Relaxed structures: I4/mmm In(101) on Pm-3m YbIn(111)

7 cells of In(101) on 3 of YbIn(111), with [12-1] along [1-21]; the film is strained by +4.7% and +4.1% in the plane and −7.4% along its normal. The learned potential PET-MAD placed the film on the substrate, for up to three pairs of terminations. DFT then relaxed up to 6 Å on each side of the interface, with the rest of the substrate held and the rest of the film rigid, and the same atoms of each slab alone.

The interface (In53Yb18), relaxed in r2SCAN+rVV10:
71
Lattice="0 9.1633 0 -7.9357 -4.5817 0 0 0 38.4" pbc="T T F"
Yb -5.295 0.003 7.054
Yb -0.005 0.003 7.054
Yb -2.65 4.585 7.054
In -2.646 -1.521 8.181
In -5.291 3.061 8.181
In -0.001 3.061 8.181
Yb -5.291 -3.053 9.274
Yb -2.646 1.528 9.274
Yb -0.001 6.11 9.274
In -5.29 0.003 10.355
In 0 0.003 10.355
In -2.645 4.584 10.355
Yb -2.646 -1.528 11.516
Yb -5.291 3.054 11.516
Yb -0.001 3.054 11.516
In -5.29 -3.054 12.631
In -2.645 1.527 12.631
In 0 6.109 12.631
Yb -5.29 0 13.711
Yb 0 0 13.711
Yb -2.645 4.582 13.711
In -5.207 3.095 14.899
In -0.086 3.092 14.887
In -2.646 7.537 14.895
Yb -5.419 -3.001 15.881
Yb -2.64 1.378 15.903
Yb -7.82 1.596 15.884
In -2.646 4.567 16.673
In -5.286 -0.007 17.233
In -0.011 9.143 17.228
Yb -0.402 3.342 18.334
Yb -4.804 3.23 18.356
Yb -2.666 7.106 18.355
In -5.775 -2.885 18.974
In -2.566 0.986 19.014
In -7.491 1.821 18.973
In -5.309 -0.081 20.57
In -7.825 -2.691 21.186
In -1.748 -0.863 21.245
In -3.18 2.829 21.223
In -6.396 3.582 21.157
In -0.915 5.017 21.172
In -3.95 5.87 21.21
In -3.896 -1.105 23.529
In -7.067 -0.645 23.522
In -1.609 1.347 23.639
In -4.982 1.956 23.574
In -5.994 5.37 23.624
In -0.252 7.102 23.599
In -2.623 4.661 23.758
In -7.906 -4.395 26.1
In -5.639 -1.777 26.1
In -3.372 0.841 26.1
In -6.773 1.495 26.1
In -1.104 3.459 26.1
In -4.505 4.113 26.1
In -2.238 6.731 26.1
In -7.504 -2.431 28.568
In -1.836 -0.468 28.568
In -5.237 0.187 28.568
In -2.969 2.805 28.568
In -6.37 3.46 28.568
In -0.702 5.423 28.568
In -4.103 6.078 28.568
In -3.711 -1.116 31.16
In -7.112 -0.462 31.16
In -1.444 1.502 31.16
In -4.845 2.157 31.16
In -2.577 4.775 31.16
In -5.978 5.429 31.16
In -0.31 7.393 31.16

The strained slab of I4/mmm In(101) alone (In35), relaxed in r2SCAN+rVV10:
35
Lattice="0 9.1633 0 -7.9357 -4.5817 0 0 0 24" pbc="T T F"
In -7.604 -2.416 6.932
In -1.935 -0.453 6.932
In -5.336 0.202 6.932
In -3.069 2.82 6.932
In -6.47 3.474 6.932
In -0.802 5.438 6.932
In -4.203 6.092 6.932
In -3.763 -1.266 9.489
In -7.164 -0.611 9.489
In -1.496 1.353 9.489
In -4.897 2.007 9.489
In -2.63 4.625 9.489
In -6.031 5.28 9.489
In -0.362 7.243 9.489
In -5.682 -1.934 11.998
In -0.013 0.029 11.998
In -3.414 0.684 11.998
In -6.815 1.338 11.998
In -1.147 3.302 11.998
In -4.548 3.957 11.998
In -2.281 6.575 11.998
In -7.547 -2.588 14.466
In -1.878 -0.624 14.466
In -5.279 0.03 14.466
In -3.012 2.648 14.466
In -6.413 3.303 14.466
In -0.745 5.266 14.466
In -4.146 5.921 14.466
In -3.753 -1.273 17.058
In -7.155 -0.618 17.058
In -1.486 1.345 17.058
In -4.887 2 17.058
In -2.62 4.618 17.058
In -6.021 5.272 17.058
In -0.352 7.236 17.058

The interface (In53Yb18), relaxed in r2SCAN+rVV10:
71
Lattice="0 9.1633 0 -7.9357 -4.5817 0 0 0 38.4" pbc="T T F"
In -7.934 -1.517 7.195
In -2.644 -1.517 7.195
In -5.289 3.064 7.195
Yb -5.288 -3.051 7.984
Yb -7.934 1.531 7.984
Yb -2.643 1.531 7.984
In -5.291 -0.001 8.805
In 0 -0.001 8.805
In -2.646 4.581 8.805
Yb -2.645 -1.526 10.336
Yb -5.29 3.055 10.336
Yb 0 3.055 10.336
In -5.288 -3.049 11.468
In -7.934 1.532 11.468
In -2.643 1.532 11.468
Yb -5.29 0 12.525
Yb 0 0 12.525
Yb -2.645 4.582 12.525
In -2.645 -1.527 13.605
In -5.29 3.054 13.605
In 0 3.054 13.605
Yb -2.637 1.538 14.658
Yb -5.277 6.099 14.652
Yb -0.008 6.1 14.685
In -7.923 -4.568 15.832
In -5.274 -0.008 15.807
In -2.653 4.569 15.94
Yb -7.902 -1.533 16.883
Yb -2.632 -1.494 16.855
Yb -5.334 3.021 16.913
In -2.645 1.567 17.805
In -5.243 6.097 17.793
In -0.086 6.09 17.865
Yb -5.302 0.02 19.124
Yb -7.895 4.588 19.177
Yb -2.724 4.492 19.353
In -2.61 7.591 20.244
In -7.913 -1.54 20.299
In -5.34 2.988 20.596
In -2.655 1.438 20.914
In -5.241 6.118 20.882
In -0.047 6.08 20.974
In -5.532 -0.185 22.473
In -7.813 -3.98 22.604
In -3.602 3.257 23.357
In -1.946 6.302 23.364
In -0.475 3.546 23.551
In -2.726 0.054 23.709
In -6.64 2.553 23.729
In -5.065 6.141 23.904
In -7.103 -2.317 26.284
In -3.703 -1.663 26.284
In -5.97 0.956 26.284
In -2.569 1.61 26.284
In -4.836 4.228 26.284
In -1.435 4.883 26.284
In -0.301 8.155 26.284
In -5.605 -1.029 28.751
In -2.204 -0.374 28.751
In -7.872 1.589 28.751
In -4.471 2.244 28.751
In -1.07 2.898 28.751
In -6.739 4.862 28.751
In -3.337 5.516 28.751
In -5.239 -3.002 31.344
In -7.507 -0.383 31.344
In -4.106 0.271 31.344
In -0.705 0.926 31.344
In -6.373 2.889 31.344
In -2.972 3.544 31.344
In -1.838 6.816 31.344
